Relaxed structures from a DFT study of an adlayer of iPr-dad on Co/Si-terminated CoSi2(110)

They can include metastable forms and reference structures, such as a clean host or a free molecule. Learned potentials proposed many of the starting structures, and made any amorphous part.

A slab (C32Co40H64N8Si80), relaxed in rev-vdW-DF2 with the first 72 atoms held:
224
Lattice="13.1029 0 0 -4.3676 12.3535 0 0 0 27.5" pbc="T T F"
Co 0 0 6
Co 6.551 0 6
Si 2.184 0.772 6
Si 8.735 0.772 6
Si 0 2.316 6
Si 6.551 2.316 6
Co 2.184 3.088 6
Co 8.735 3.088 6
Si 4.368 3.861 6
Si 10.919 3.861 6
Si 2.184 5.405 6
Si 8.735 5.405 6
Co -2.184 6.177 6
Co 4.368 6.177 6
Si 0 6.949 6
Si 6.551 6.949 6
Si -2.184 8.493 6
Si 4.368 8.493 6
Co 0 9.265 6
Co 6.552 9.265 6
Si 2.184 10.037 6
Si 8.735 10.037 6
Si 0 11.581 6
Si 6.551 11.581 6
Co 3.276 0 7.891
Co 9.827 0 7.891
Si 5.46 0.772 7.891
Si 12.011 0.772 7.891
Si 3.276 2.316 7.891
Si 9.827 2.316 7.891
Co -1.092 3.088 7.891
Co 5.459 3.088 7.891
Si 1.092 3.861 7.891
Si 7.643 3.861 7.891
Si -1.092 5.405 7.891
Si 5.46 5.405 7.891
Co 1.092 6.177 7.891
Co 7.643 6.177 7.891
Si 3.276 6.949 7.891
Si 9.827 6.949 7.891
Si 1.092 8.493 7.891
Si 7.643 8.493 7.891
Co -3.276 9.265 7.891
Co 3.276 9.265 7.891
Si -1.092 10.037 7.891
Si 5.46 10.037 7.891
Si -3.276 11.581 7.891
Si 3.276 11.581 7.891
Co 0 0 9.783
Co 6.551 0 9.783
Si 2.184 0.772 9.783
Si 8.735 0.772 9.783
Si 0 2.316 9.783
Si 6.551 2.316 9.783
Co 2.184 3.088 9.783
Co 8.735 3.088 9.783
Si 4.368 3.861 9.783
Si 10.919 3.861 9.783
Si 2.184 5.405 9.783
Si 8.735 5.405 9.783
Co -2.184 6.177 9.783
Co 4.368 6.177 9.783
Si 0 6.949 9.783
Si 6.551 6.949 9.783
Si -2.184 8.493 9.783
Si 4.368 8.493 9.783
Co 0 9.265 9.783
Co 6.552 9.265 9.783
Si 2.184 10.037 9.783
Si 8.735 10.037 9.783
Si 0 11.581 9.783
Si 6.551 11.581 9.783
Si 5.416 0.823 11.605
Si 11.966 0.799 11.58
Si 3.29 2.228 11.557
Si 1.176 3.952 11.607
Si -1.065 5.351 11.6
Si 3.231 6.976 11.581
Si 9.784 7 11.604
Si 7.658 8.404 11.557
Si 5.543 10.128 11.607
Si 3.302 11.528 11.6
Co 9.82 0.047 11.673
Si 9.844 2.356 11.728
Si 5.409 5.528 11.734
Co 7.643 6.066 11.699
Co 1.085 6.224 11.673
Si 1.109 8.533 11.728
Si -3.327 11.704 11.734
Co -1.093 12.243 11.7
Co -0.954 3.057 11.774
Si 7.598 3.761 11.784
Co 3.413 9.234 11.773
Si -1.137 9.938 11.784
Co 5.302 3.225 11.88
Co 9.67 9.401 11.879
Si 8.582 0.672 13.447
Si 2.198 0.972 13.404
Co 2.48 3.266 13.372
Co 10.822 6.055 13.383
Si -0.153 6.849 13.447
Si 6.566 7.148 13.404
Co 6.847 9.443 13.372
Co 2.086 12.232 13.383
Co -0.09 0.435 13.511
Si 6.456 2.145 13.489
Si 10.918 3.793 13.502
Co 4.279 6.61 13.511
Si -2.279 8.322 13.488
Si 2.184 9.97 13.502
Si 0.394 2.647 13.608
Si 8.697 5.281 13.561
Si 2.248 5.55 13.588
Si 4.761 8.822 13.607
Si -0.038 11.457 13.56
Si 6.615 11.726 13.588
Si 8.813 10.555 13.749
Co 8.715 2.879 13.838
Si 4.446 4.378 13.751
Co -0.02 9.056 13.838
N 9.835 0.272 14.877
N 1.1 6.45 14.878
N -0.553 1.973 15.017
C 11.219 2.587 15.01
N 3.815 8.151 15.017
C 2.484 8.765 15.009
C 9.926 1.767 15.071
C 1.191 7.945 15.071
C 6.12 2.886 15.226
N 8.258 4.438 15.225
C -2.616 9.064 15.225
N -0.478 10.615 15.224
N 5.139 3.917 15.307
N 9.507 10.096 15.305
C -1.157 9.413 15.45
C 7.579 3.237 15.451
H 7.255 0.069 15.655
H -1.479 6.247 15.656
H 1.379 0.074 15.846
H 4.233 0.757 15.83
H 0.578 4.684 15.805
H 10.176 4.976 15.828
H 5.747 6.251 15.844
H 8.601 6.933 15.831
H 4.945 10.859 15.805
H 1.44 11.153 15.828
H 5.903 2.057 15.918
H 11.165 3.254 15.881
H -2.834 8.235 15.917
H 2.43 9.432 15.88
H 1.99 1.703 16.073
H 9.473 1.913 16.051
C 0.601 5.743 16.111
H 6.357 7.881 16.07
H 0.739 8.091 16.052
C 4.968 11.918 16.111
H 2.643 3.44 16.271
C 9.191 4.908 16.313
H 7.011 9.616 16.268
C 0.455 11.085 16.313
C 1.263 0.983 16.448
C -0.129 1.569 16.392
H 7.935 2.753 16.362
C 5.631 7.16 16.446
C 4.238 7.745 16.392
H -0.801 8.93 16.362
C -0.805 6.165 16.528
C 3.562 12.34 16.528
C 4.602 4.234 16.641
H 4.226 5.26 16.571
C 8.97 10.412 16.639
H 8.593 11.438 16.569
C 4.423 0.138 16.719
H 12.249 0.798 16.675
C 8.791 6.315 16.72
H 3.513 6.973 16.672
C 3.435 3.342 17.027
C 7.803 9.519 17.024
H 7.933 0.946 17.068
H 3.75 2.299 17.076
H -0.802 7.125 17.068
H 8.119 8.476 17.073
H -1.206 5.41 17.22
H 2.496 5.537 17.194
H 3.161 11.585 17.219
H 6.864 11.712 17.194
H 3.518 0.128 17.34
H 5.232 0.597 17.31
C 1.487 5.915 17.341
H 7.887 6.305 17.34
H 9.6 6.773 17.311
C 5.854 12.091 17.341
H 9.726 3.065 17.442
H 0.597 3.384 17.371
H 0.991 9.242 17.442
H 4.965 9.559 17.373
H 1.504 0.758 17.498
C -0.208 2.65 17.483
H 11.935 3.174 17.533
H 6.539 4.775 17.489
H 5.873 6.935 17.496
C 4.16 8.825 17.483
H 3.2 9.351 17.532
H -2.195 10.952 17.487
H 10.273 0.795 17.641
C 9.313 4.069 17.588
H 1.539 6.973 17.642
C 0.577 10.246 17.588
C 5.656 4.186 17.747
C -3.079 10.364 17.745
H 5.971 3.149 17.948
H -2.765 9.326 17.946
H 3.032 3.612 18.017
H 7.399 9.789 18.014
H 8.356 3.975 18.119
H -0.381 10.15 18.118
H 1.039 5.366 18.183
H 5.407 11.542 18.183
H 10 4.606 18.262
H 1.263 10.784 18.262
H -0.064 2.153 18.456
H 4.301 8.328 18.456
H 5.229 4.588 18.68
H -3.506 10.766 18.678

A slab (C32Co40H64N8Si80), relaxed in rev-vdW-DF2 with the first 72 atoms held:
224
Lattice="13.1029 0 0 -4.3676 12.3535 0 0 0 27.5" pbc="T T F"
Co 0 0 6
Co 6.551 0 6
Si 2.184 0.772 6
Si 8.735 0.772 6
Si 0 2.316 6
Si 6.551 2.316 6
Co 2.184 3.088 6
Co 8.735 3.088 6
Si 4.368 3.861 6
Si 10.919 3.861 6
Si 2.184 5.405 6
Si 8.735 5.405 6
Co -2.184 6.177 6
Co 4.368 6.177 6
Si 0 6.949 6
Si 6.551 6.949 6
Si -2.184 8.493 6
Si 4.368 8.493 6
Co 0 9.265 6
Co 6.552 9.265 6
Si 2.184 10.037 6
Si 8.735 10.037 6
Si 0 11.581 6
Si 6.551 11.581 6
Co 3.276 0 7.891
Co 9.827 0 7.891
Si 5.46 0.772 7.891
Si 12.011 0.772 7.891
Si 3.276 2.316 7.891
Si 9.827 2.316 7.891
Co -1.092 3.088 7.891
Co 5.459 3.088 7.891
Si 1.092 3.861 7.891
Si 7.643 3.861 7.891
Si -1.092 5.405 7.891
Si 5.46 5.405 7.891
Co 1.092 6.177 7.891
Co 7.643 6.177 7.891
Si 3.276 6.949 7.891
Si 9.827 6.949 7.891
Si 1.092 8.493 7.891
Si 7.643 8.493 7.891
Co -3.276 9.265 7.891
Co 3.276 9.265 7.891
Si -1.092 10.037 7.891
Si 5.46 10.037 7.891
Si -3.276 11.581 7.891
Si 3.276 11.581 7.891
Co 0 0 9.783
Co 6.551 0 9.783
Si 2.184 0.772 9.783
Si 8.735 0.772 9.783
Si 0 2.316 9.783
Si 6.551 2.316 9.783
Co 2.184 3.088 9.783
Co 8.735 3.088 9.783
Si 4.368 3.861 9.783
Si 10.919 3.861 9.783
Si 2.184 5.405 9.783
Si 8.735 5.405 9.783
Co -2.184 6.177 9.783
Co 4.368 6.177 9.783
Si 0 6.949 9.783
Si 6.551 6.949 9.783
Si -2.184 8.493 9.783
Si 4.368 8.493 9.783
Co 0 9.265 9.783
Co 6.552 9.265 9.783
Si 2.184 10.037 9.783
Si 8.735 10.037 9.783
Si 0 11.581 9.783
Si 6.551 11.581 9.783
Si 5.395 0.812 11.592
Si 11.991 0.784 11.621
Si 1.135 3.931 11.603
Si -1.065 5.357 11.584
Si 3.251 6.96 11.632
Si 9.771 6.976 11.599
Si 7.655 8.438 11.616
Si 5.511 10.108 11.604
Si 3.31 11.537 11.584
Co 9.833 0.037 11.696
Si 3.283 2.3 11.652
Si 9.825 2.333 11.729
Co -1.047 3.071 11.705
Co 5.439 3.157 11.726
Si 5.399 5.478 11.725
Co 7.632 6.069 11.721
Co 1.086 6.216 11.673
Si 1.092 8.516 11.716
Co 3.342 9.246 11.695
Si -3.337 11.664 11.741
Co -1.119 12.284 11.732
Si 7.66 3.764 11.775
Co 9.778 9.334 11.753
Si -1.1 9.967 11.755
Si 6.508 2.121 13.418
Co 2.256 3.235 13.446
Co 10.822 6.021 13.38
Si -0.169 6.85 13.429
Si 6.506 7.07 13.429
Si -2.239 8.291 13.428
Co 6.661 9.366 13.411
Co 2.087 12.216 13.366
Si 8.581 0.647 13.464
Si 2.139 0.942 13.484
Si 0.212 2.521 13.495
Si 10.908 3.757 13.527
Si 4.35 4.112 13.534
Si 4.601 8.675 13.491
Si 2.175 9.96 13.475
Si -0.036 11.452 13.531
Co 12.948 0.257 13.578
Si 8.7 5.25 13.553
Si 2.174 5.494 13.611
Co 4.238 6.43 13.58
Si 8.73 10.329 13.586
Si 6.535 11.622 13.639
Co -0.021 9.071 13.827
Co 8.722 2.851 13.88
N 9.737 0.176 14.932
N 12.458 1.82 14.934
N 1.022 6.489 14.869
C 11.156 2.483 15.035
N 3.74 8.052 14.97
C 2.445 8.734 14.984
C 9.854 1.678 15.143
C 6.131 2.869 15.135
N 5.078 3.825 15.116
C 1.14 7.965 15.083
C -2.602 9.03 15.148
N 8.255 4.449 15.22
N 9.45 9.987 15.16
N -0.475 10.633 15.187
C -1.167 9.442 15.421
C 7.556 3.266 15.457
H 4.403 10.818 15.531
H 0.381 4.745 15.682
H -1.574 6.349 15.692
H 7.14 0.364 15.75
H 4.223 0.791 15.794
H 5.905 2.049 15.833
H 10.17 4.97 15.827
H 8.622 6.978 15.828
H 2.443 9.426 15.837
H 1.441 11.15 15.792
H 11.186 3.13 15.928
H 6.43 7.508 15.904
H -2.795 8.211 15.859
H 0.781 0.825 16.044
H 9.427 1.833 16.134
H 3.765 4.978 16.131
C 0.493 5.766 16.066
H 0.712 8.115 16.075
H 5.926 9.173 16.113
C 4.7 11.747 16.051
H 1.415 3.227 16.229
H 8.279 11.252 16.247
C 0.012 1.572 16.255
C 9.181 4.929 16.31
C 4.306 7.754 16.336
C 0.452 11.111 16.28
H 7.87 2.809 16.397
C 4.553 4.262 16.407
H -0.831 8.982 16.352
H -2.325 11.91 16.366
C -0.876 6.238 16.539
H 4.235 6.671 16.457
C 5.761 8.153 16.483
C 9.093 10.548 16.465
C 7.811 0.071 16.573
H 3.269 2.522 16.646
C 4.473 0.183 16.675
H 11.466 0.325 16.716
H 6.189 5.664 16.666
C 8.811 6.349 16.71
C 0.672 2.768 16.892
H 2.476 5.706 17.01
H 7.883 8.828 17.043
H -0.824 7.188 17.094
H 6.477 10.897 17.05
C -2.838 11.285 17.101
H 5.342 0.63 17.177
H 8.044 0.951 17.195
C 12.1 1.032 17.233
H -0.092 3.506 17.177
H -1.278 5.484 17.235
H 2.917 11.714 17.224
C 3.919 3.16 17.251
C 5.616 4.95 17.26
C 1.421 5.792 17.277
H 9.641 6.788 17.281
C 5.517 11.36 17.285
H 3.637 0.228 17.382
H 9.676 3.081 17.447
H 7.924 6.366 17.355
H 0.91 9.264 17.436
H 2.477 8.075 17.507
H 6.043 8.097 17.545
C 3.528 8.36 17.506
H 3.583 9.455 17.532
C 8.611 9.509 17.48
H -2.121 10.55 17.484
H 11.465 1.837 17.635
C 9.291 4.097 17.59
C 0.562 10.292 17.568
H 4.69 2.54 17.729
H 6.31 4.196 17.662
H 1.173 2.441 17.818
H 1.278 6.716 17.852
H 9.456 8.918 17.863
H 4.937 10.621 17.851
H 1.17 4.967 17.957
H -3.155 11.896 17.959
H 5.668 12.213 17.958
H 12.576 0.535 18.089
H 3.324 3.612 18.06
H 8.335 4.037 18.129
H 5.161 5.466 18.123
H -0.381 10.269 18.132
H 1.298 10.798 18.214
H 9.998 4.619 18.254
H 8.153 10.015 18.346
H 3.975 7.981 18.438

A slab (C40Co40H80N10Si80), relaxed in rev-vdW-DF2 with the first 72 atoms held:
250
Lattice="13.1029 0 0 -4.3676 12.3535 0 0 0 27.5" pbc="T T F"
Co 0 0 6
Co 6.551 0 6
Si 2.184 0.772 6
Si 8.735 0.772 6
Si 0 2.316 6
Si 6.551 2.316 6
Co 2.184 3.088 6
Co 8.735 3.088 6
Si 4.368 3.861 6
Si 10.919 3.861 6
Si 2.184 5.405 6
Si 8.735 5.405 6
Co -2.184 6.177 6
Co 4.368 6.177 6
Si 0 6.949 6
Si 6.551 6.949 6
Si -2.184 8.493 6
Si 4.368 8.493 6
Co 0 9.265 6
Co 6.552 9.265 6
Si 2.184 10.037 6
Si 8.735 10.037 6
Si 0 11.581 6
Si 6.551 11.581 6
Co 3.276 0 7.891
Co 9.827 0 7.891
Si 5.46 0.772 7.891
Si 12.011 0.772 7.891
Si 3.276 2.316 7.891
Si 9.827 2.316 7.891
Co -1.092 3.088 7.891
Co 5.459 3.088 7.891
Si 1.092 3.861 7.891
Si 7.643 3.861 7.891
Si -1.092 5.405 7.891
Si 5.46 5.405 7.891
Co 1.092 6.177 7.891
Co 7.643 6.177 7.891
Si 3.276 6.949 7.891
Si 9.827 6.949 7.891
Si 1.092 8.493 7.891
Si 7.643 8.493 7.891
Co -3.276 9.265 7.891
Co 3.276 9.265 7.891
Si -1.092 10.037 7.891
Si 5.46 10.037 7.891
Si -3.276 11.581 7.891
Si 3.276 11.581 7.891
Co 0 0 9.783
Co 6.551 0 9.783
Si 2.184 0.772 9.783
Si 8.735 0.772 9.783
Si 0 2.316 9.783
Si 6.551 2.316 9.783
Co 2.184 3.088 9.783
Co 8.735 3.088 9.783
Si 4.368 3.861 9.783
Si 10.919 3.861 9.783
Si 2.184 5.405 9.783
Si 8.735 5.405 9.783
Co -2.184 6.177 9.783
Co 4.368 6.177 9.783
Si 0 6.949 9.783
Si 6.551 6.949 9.783
Si -2.184 8.493 9.783
Si 4.368 8.493 9.783
Co 0 9.265 9.783
Co 6.552 9.265 9.783
Si 2.184 10.037 9.783
Si 8.735 10.037 9.783
Si 0 11.581 9.783
Si 6.551 11.581 9.783
Si 9.922 2.339 11.547
Si 5.404 0.718 11.628
Si 3.341 2.362 11.606
Co 5.542 3.03 11.583
Si 1.096 3.91 11.632
Co 1.015 6.194 11.585
Si 9.808 6.947 11.597
Si 7.658 8.426 11.639
Si 1.133 8.482 11.623
Si -1.101 10.069 11.631
Si 5.446 10.161 11.636
Si -3.293 11.542 11.617
Co 3.185 0.048 11.657
Si 11.984 0.819 11.671
Si 7.68 3.762 11.685
Si -1.179 5.469 11.747
Si 3.237 6.824 11.713
Co 9.828 9.247 11.746
Si 3.218 11.518 11.691
Co -1.075 3.158 11.813
Si 5.448 5.367 11.754
Co 3.352 9.164 11.816
Co 7.71 6.062 11.943
Co 9.713 0.111 11.972
Co 0.153 0.103 13.433
Si 2.211 1.086 13.449
Si 6.541 2.009 13.446
Co 8.77 2.603 13.373
Co 6.496 9.246 13.372
Co 0.191 9.419 13.447
Co 2.392 3.349 13.462
Si 4.605 3.627 13.5
Co 10.717 6.322 13.531
Si -0.051 7.067 13.479
Si 8.598 10.095 13.467
Si -0.355 11.592 13.538
Co 1.862 12.019 13.512
Si 0.232 2.453 13.567
Si 10.858 3.93 13.639
Si 1.785 5.499 13.586
Si 4.464 8.163 13.552
Si -1.993 8.656 13.571
Si 6.71 11.595 13.602
Co 4.019 5.801 13.672
Si 6.654 7.021 13.65
Si 8.555 4.85 13.765
Si 2.381 9.852 13.797
Si 8.423 0.35 13.888
H 9.483 6.932 14.763
N -1.621 12.215 14.843
C -3.044 11.77 14.894
C -3.449 10.307 15.1
N 11.565 3.642 15.249
N -2.486 9.237 15.241
N 7.713 5.103 15.319
H -0.178 9.762 15.313
C -0.436 2.703 15.39
N 3.827 6.381 15.448
H -1.905 6.521 15.44
C 4.209 7.79 15.447
H 4.222 2.01 15.525
C 6.895 6.295 15.486
C 5.98 11.493 15.48
N 4.771 12.332 15.517
H 5.837 5.995 15.617
H 5.728 10.409 15.626
H 0.83 0.04 15.665
H 12.298 1.701 15.658
H 5.926 2.764 15.723
C 10.167 6.882 15.66
N 2.511 9.45 15.717
H 6.523 0.748 15.835
H 5.206 7.916 15.928
H 8.951 10.296 15.948
H 8.157 3.235 16.048
H 1.135 6.345 16.03
H 9.879 4.397 16.111
H 0.036 12.015 16.083
C 3.417 0.135 16.169
H 1.133 4.025 16.199
H 5.355 4.361 16.173
C 3.341 8.623 16.244
H 3.096 4.708 16.335
H 9.704 6.15 16.315
C -2.913 8.265 16.258
H 0.278 8.357 16.316
C 0.209 9.448 16.305
H 1.5 11.139 16.296
C 3.648 1.611 16.367
H 2.699 2.156 16.412
C 6.074 3.577 16.434
C 7.513 4.073 16.366
H 11.648 0.584 16.491
H 9.878 1.956 16.532
C 0.536 3.135 16.461
C 10.794 3.918 16.474
H 9.141 8.528 16.494
C 3.172 5.775 16.619
C 1.527 10.09 16.611
H 3.533 11.075 16.592
C 6.95 11.895 16.555
C 7.247 7.06 16.736
C 3.899 12.093 16.71
C 7.112 0.715 16.765
C 1.756 6.276 16.935
H 7.507 1.713 16.966
H -0.919 5.545 16.976
H -0.538 9.777 17.02
H 8.269 6.902 17.098
H -2.072 10.868 17.061
C 10.408 2.646 17.202
H 4.211 1.789 17.293
H 3.397 8.542 17.333
C -1.713 11.865 17.32
H 5.822 3.211 17.44
H 1.778 7.256 17.424
C -1.608 4.849 17.468
N 6.399 7.687 17.457
N 7.313 11.175 17.548
H 1.791 0.126 17.592
H 6.435 0.458 17.595
H 11.31 2.159 17.593
N 0.614 2.56 17.61
H 1.27 5.594 17.641
H -1.228 7.671 17.556
C -2.192 8.188 17.62
C 7.877 4.476 17.806
H 5.025 5.559 17.801
H 8.853 4.959 17.919
C 3.984 5.868 17.922
H 10.765 5.434 18.046
H -0.013 0.294 18.132
H 9.775 2.881 18.067
H -2.034 9.162 18.092
C 1.796 10.009 18.116
C 4.554 12.149 18.094
H 9.488 0.716 18.239
H 2.296 3.732 18.177
H -1.049 4.255 18.186
H 7.114 5.143 18.221
H -1.06 11.785 18.203
H 3.993 6.892 18.312
H 10.274 7.607 18.304
H 5.211 11.301 18.292
H 7.87 3.568 18.43
H 2.811 10.301 18.409
H 1.593 9.005 18.518
H 7.402 9.156 18.488
H 9.492 10.127 18.491
C 1.513 3.114 18.649
H 1.095 10.697 18.613
C 8.14 11.828 18.59
H 3.515 5.227 18.686
C 6.811 8.267 18.745
H 4.934 9.352 18.837
H 3.752 12.147 18.849
H 2.883 1.408 18.861
H 8.532 6.954 19.194
C 9.073 10.806 19.237
H 0.383 4.924 19.272
H 11.126 1.001 19.382
C 2.198 2.008 19.458
C 5.576 8.758 19.5
C 11.671 0.108 19.71
C 0.746 3.971 19.672
C 7.621 7.346 19.663
H -3.201 11.312 19.755
H 1.446 1.342 19.908
H 4.989 7.915 19.898
H 7.013 6.49 19.998
H 8.536 10.2 19.983
H -0.115 3.41 20.069
H 6.585 11.741 20.129
H 2.778 2.465 20.273
H 5.869 9.393 20.351
H 12.351 0.413 20.521
H 1.416 4.202 20.513
H 7.93 7.905 20.56

A slab (C40Co40H80N10Si80), relaxed in rev-vdW-DF2 with the first 72 atoms held:
250
Lattice="13.1029 0 0 -4.3676 12.3535 0 0 0 27.5" pbc="T T F"
Co 0 0 6
Co 6.551 0 6
Si 2.184 0.772 6
Si 8.735 0.772 6
Si 0 2.316 6
Si 6.551 2.316 6
Co 2.184 3.088 6
Co 8.735 3.088 6
Si 4.368 3.861 6
Si 10.919 3.861 6
Si 2.184 5.405 6
Si 8.735 5.405 6
Co -2.184 6.177 6
Co 4.368 6.177 6
Si 0 6.949 6
Si 6.551 6.949 6
Si -2.184 8.493 6
Si 4.368 8.493 6
Co 0 9.265 6
Co 6.552 9.265 6
Si 2.184 10.037 6
Si 8.735 10.037 6
Si 0 11.581 6
Si 6.551 11.581 6
Co 3.276 0 7.891
Co 9.827 0 7.891
Si 5.46 0.772 7.891
Si 12.011 0.772 7.891
Si 3.276 2.316 7.891
Si 9.827 2.316 7.891
Co -1.092 3.088 7.891
Co 5.459 3.088 7.891
Si 1.092 3.861 7.891
Si 7.643 3.861 7.891
Si -1.092 5.405 7.891
Si 5.46 5.405 7.891
Co 1.092 6.177 7.891
Co 7.643 6.177 7.891
Si 3.276 6.949 7.891
Si 9.827 6.949 7.891
Si 1.092 8.493 7.891
Si 7.643 8.493 7.891
Co -3.276 9.265 7.891
Co 3.276 9.265 7.891
Si -1.092 10.037 7.891
Si 5.46 10.037 7.891
Si -3.276 11.581 7.891
Si 3.276 11.581 7.891
Co 0 0 9.783
Co 6.551 0 9.783
Si 2.184 0.772 9.783
Si 8.735 0.772 9.783
Si 0 2.316 9.783
Si 6.551 2.316 9.783
Co 2.184 3.088 9.783
Co 8.735 3.088 9.783
Si 4.368 3.861 9.783
Si 10.919 3.861 9.783
Si 2.184 5.405 9.783
Si 8.735 5.405 9.783
Co -2.184 6.177 9.783
Co 4.368 6.177 9.783
Si 0 6.949 9.783
Si 6.551 6.949 9.783
Si -2.184 8.493 9.783
Si 4.368 8.493 9.783
Co 0 9.265 9.783
Co 6.552 9.265 9.783
Si 2.184 10.037 9.783
Si 8.735 10.037 9.783
Si 0 11.581 9.783
Si 6.551 11.581 9.783
Si 9.92 2.34 11.548
Co 3.191 0.047 11.65
Si 5.41 0.735 11.629
Si 3.346 2.363 11.605
Co 5.542 3.041 11.583
Si 1.097 3.917 11.624
Co 1.004 6.2 11.593
Si 9.809 6.935 11.602
Si 7.67 8.413 11.627
Si 1.121 8.488 11.634
Si -1.096 10.063 11.64
Si 5.447 10.157 11.641
Si -3.286 11.531 11.614
Si 11.988 0.822 11.674
Si 7.688 3.752 11.695
Si 5.433 5.362 11.742
Si 3.225 6.831 11.705
Si 3.223 11.527 11.688
Co -1.083 3.17 11.8
Si -1.191 5.478 11.761
Co -3.265 9.234 11.762
Co 3.343 9.171 11.809
Co 7.709 6.049 11.903
Co 9.725 0.108 11.966
Co 6.515 9.216 13.348
Co 0.163 0.088 13.424
Si 2.221 1.083 13.448
Co 8.794 2.625 13.388
Si 6.551 2.047 13.461
Si 0.243 2.439 13.512
Co 2.402 3.352 13.456
Si 4.613 3.649 13.509
Si -0.074 7.05 13.499
Si 4.46 8.203 13.537
Co 0.181 9.414 13.464
Si 8.611 10.09 13.477
Si -0.34 11.602 13.524
Co 1.877 12.055 13.506
Si 10.872 3.942 13.647
Si 1.771 5.492 13.59
Co 10.687 6.326 13.562
Si 6.54 6.94 13.562
Si -1.996 8.65 13.61
Si 6.713 11.573 13.596
Co 4.005 5.83 13.676
Si 8.57 4.88 13.775
Si 2.373 9.881 13.767
Si 8.438 0.374 13.877
N -1.619 12.213 14.837
H 9.311 7.08 14.878
C -3.038 11.76 14.892
C -3.439 10.298 15.12
N 11.592 3.592 15.235
H -0.158 9.909 15.224
C -0.394 2.665 15.33
N 7.702 5.139 15.315
N -2.468 9.242 15.284
H 4.536 1.795 15.412
C 6.816 6.297 15.378
H -2.133 6.459 15.446
N 3.744 6.472 15.437
N 9.165 0.031 15.51
C 4.225 7.848 15.451
C 5.982 11.509 15.474
H 12.369 1.651 15.599
H 5.808 5.93 15.631
H 5.693 10.434 15.61
H 0.835 0.035 15.658
H 5.572 3.433 15.719
C 9.999 6.938 15.742
N 2.529 9.511 15.684
H 6.616 0.985 15.863
H 5.247 7.908 15.879
H 8.05 3.243 15.998
H 0.992 6.266 16
H 8.957 10.303 15.964
H 7.514 8.334 16.109
H -0.011 11.896 16.105
C 3.436 0.131 16.154
C 3.869 1.564 16.249
H 3.02 2.26 16.223
H 9.959 4.378 16.17
H 0.243 8.466 16.202
C 3.391 8.733 16.237
C 0.209 9.555 16.214
H 1.539 11.218 16.246
H 0.873 4.178 16.279
C 0.552 3.131 16.401
C 7.524 4.132 16.391
H 3.033 4.828 16.415
H 9.493 6.246 16.418
C 7.128 7.346 16.439
C -2.856 8.297 16.351
H 11.672 0.557 16.516
C 10.898 3.915 16.495
H 3.486 11.166 16.536
C 6.063 3.787 16.631
C 3.073 5.913 16.629
C 1.533 10.164 16.558
C 6.957 11.872 16.558
H 9.952 1.985 16.687
H 9.271 8.652 16.718
C 3.91 12.153 16.694
C 7.176 0.832 16.796
H -0.964 5.686 16.814
C 1.645 6.412 16.871
H -0.559 9.892 16.906
H 5.522 4.659 17.005
H 7.617 1.783 17.104
H 1.66 7.479 17.108
H 4.426 1.703 17.181
H -2.144 11.029 17.207
C 10.566 2.665 17.29
H 3.46 8.705 17.329
H 5.988 3.016 17.406
C -1.47 4.912 17.396
C -1.733 12.031 17.355
N 0.805 2.454 17.464
H -1.052 7.663 17.483
N 7.303 11.124 17.539
H 1.814 0.373 17.569
H 6.462 0.533 17.58
H 11.489 2.152 17.588
C -2.013 8.165 17.633
H 1.206 5.911 17.744
N 6.876 7.087 17.663
C 8.052 4.455 17.807
H 9.02 4.961 17.844
H 4.919 6.247 17.827
H -0.724 4.422 18.025
C 3.834 6.135 17.952
H 10.921 5.396 18.081
H -1.832 9.127 18.126
C 1.762 10.073 18.069
C 4.567 12.119 18.075
H -0.084 0.279 18.185
H 9.57 0.637 18.238
H 10.035 2.926 18.214
H -1.069 12.003 18.236
H 3.524 3.088 18.33
H 7.332 5.088 18.33
H -2.594 7.554 18.34
H 7.74 8.894 18.314
H 5.159 11.218 18.25
H 8.138 3.508 18.363
H 1.366 4.247 18.448
H -3.52 10.152 18.442
H 2.765 10.375 18.392
H 3.468 7.036 18.469
H 1.558 9.063 18.457
H 5.281 9.097 18.525
H 1.039 10.751 18.549
C 1.355 3.159 18.639
H 3.651 5.291 18.632
C 8.113 11.762 18.605
C 7.172 8.043 18.72
H 3.77 12.164 18.833
C 2.772 2.764 19.057
H 2.858 1.678 19.198
C 9.114 10.776 19.207
C 5.868 8.589 19.303
H 8.9 6.902 19.443
H 11.055 0.832 19.515
H -0.637 3.059 19.578
H 5.268 7.779 19.741
H -3.197 11.325 19.74
C 0.418 2.884 19.824
C 7.964 7.333 19.823
C 7.236 12.27 19.762
H 8.623 10.112 19.933
H 3.002 3.248 20.018
H 0.522 1.837 20.144
H 6.089 9.322 20.093
H 6.516 11.5 20.076
H 7.367 6.514 20.252
H 12.249 0.138 20.625
H 8.212 8.036 20.632
H 0.689 3.531 20.672
